Relaxed structures: SnSb2Te4 on phosphorene

In the stack, the two sheets are strained by up to about 3% to share a cell.

The stack (P40Sb18Sn9Te36), relaxed in r2SCAN+rVV10:
103
Lattice="11.3522 0 0 2.089 13.0417 0 0 0 30.6416" pbc="T T F"
P 0.355 0.229 6.974
P 6.025 0.229 7.006
P 0.632 2.385 7
P 6.311 2.383 7
P 4.176 2.835 6.988
P 9.849 2.836 6.989
P 4.458 4.991 6.973
P 10.134 4.991 7.005
P 2.321 5.441 6.985
P 8.001 5.441 7.008
P 2.604 7.596 7.002
P 8.28 7.595 6.975
P 6.145 8.05 7.002
P 11.824 8.05 7.008
P 6.426 10.204 6.995
P 12.106 10.204 7.002
P 4.293 10.661 7.008
P 9.972 10.662 6.996
P 4.577 12.816 7.007
P 10.247 12.816 7.003
P 3.186 0.23 9.103
P 8.865 0.228 9.089
P 3.472 2.392 9.083
P 9.156 2.384 9.079
P 1.331 2.833 9.095
P 7.01 2.833 9.094
P 1.628 4.994 9.081
P 7.295 4.993 9.101
P 5.154 5.436 9.068
P 10.834 5.439 9.097
P 5.449 7.596 9.096
P 11.117 7.598 9.096
P 3.309 8.045 9.095
P 8.975 8.05 9.062
P 3.589 10.206 9.1
P 9.272 10.204 9.08
P 7.135 10.658 9.081
P 12.801 10.663 9.091
P 7.418 12.817 9.098
P 13.091 12.82 9.06
Te 0.329 0.139 12.595
Te 4.344 1.576 12.59
Te 8.347 3.044 12.596
Te 1.012 4.48 12.599
Te 5.037 5.943 12.6
Te 9.056 7.373 12.597
Te 1.713 8.83 12.582
Te 5.72 10.28 12.585
Te 9.746 11.735 12.583
Sb 9.216 0.642 14.24
Sb 1.883 2.096 14.244
Sb 5.902 3.547 14.242
Sb 9.914 5.002 14.245
Sb 2.575 6.457 14.239
Sb 6.587 7.903 14.242
Sb 10.609 9.349 14.234
Sb 3.277 10.791 14.235
Sb 7.291 12.243 14.235
Te 6.774 1.135 16.218
Te 10.794 2.581 16.223
Te 3.454 4.033 16.224
Te 7.469 5.481 16.219
Te 11.486 6.93 16.218
Te 4.149 8.377 16.216
Te 8.166 9.828 16.221
Te 12.178 11.28 16.219
Te 4.845 12.726 16.22
Sn 0.311 0.175 18.109
Sn 4.325 1.618 18.111
Sn 8.344 3.07 18.111
Sn 1.007 4.514 18.109
Sn 5.021 5.963 18.109
Sn 9.038 7.418 18.113
Sn 1.701 8.86 18.113
Sn 5.721 10.318 18.112
Sn 9.734 11.757 18.11
Te 9.214 0.655 20.004
Te 1.879 2.104 20.005
Te 5.896 3.554 20.004
Te 9.912 5.003 20.004
Te 2.576 6.453 20.004
Te 6.593 7.902 20.005
Te 10.609 9.35 20.004
Te 3.272 10.797 20.004
Te 7.287 12.247 20.004
Sb 6.773 1.137 21.985
Sb 10.787 2.586 21.985
Sb 3.452 4.036 21.985
Sb 7.468 5.485 21.984
Sb 11.484 6.933 21.986
Sb 4.147 8.383 21.984
Sb 8.162 9.831 21.985
Sb 12.18 11.282 21.984
Sb 4.845 12.73 21.984
Te 0.299 0.204 23.625
Te 4.315 1.653 23.625
Te 8.331 3.101 23.625
Te 0.995 4.551 23.625
Te 5.011 5.999 23.625
Te 9.028 7.449 23.626
Te 1.692 8.897 23.625
Te 5.708 10.347 23.626
Te 9.724 11.796 23.625
